Relaxed surfaces of SbS7CaY6 (F-43m)

Miller indices refer to the conventional cell with roughly a = 11.2 Å. A slab's termination, or an adsorbate's site, needn't be the most stable one. Unless it was free, the lattice is the bulk crystal's, which may come from another functional.

A (100) slab (2 Ca, 14 S, 2 Sb and 12 Y atoms), relaxed in r2SCAN with the first 15 atoms held:
30
Lattice="7.9763 0 0 0 7.9763 0 0 0 23.868" pbc="T T F"
Y 3.988 3.988 10.404
S 1.979 2.009 10.491
S 5.997 2.009 10.491
Ca 0 3.988 10.491
S 1.979 5.967 10.491
S 5.997 5.967 10.491
Y 0 0 10.578
S 0 0 13.311
S 3.988 0 13.332
Y 1.933 1.933 13.311
Y 6.044 1.933 13.311
S 0 3.988 13.29
Sb 3.988 3.988 13.311
Y 1.933 6.044 13.311
Y 6.044 6.044 13.311
Sb 0 0 7.137
S 3.988 0 7.573
S 3.988 3.988 7.564
S 0 3.988 7.67
Y 2.062 1.996 7.874
Y 5.914 1.996 7.874
Y 2.062 5.98 7.874
Y 5.914 5.98 7.874
Y 0 0 15.963
Ca 3.988 0 16.1
S 2.019 1.94 16.107
S 5.957 1.94 16.107
Y 3.988 3.988 16.138
S 2.019 6.037 16.107
S 5.957 6.037 16.107
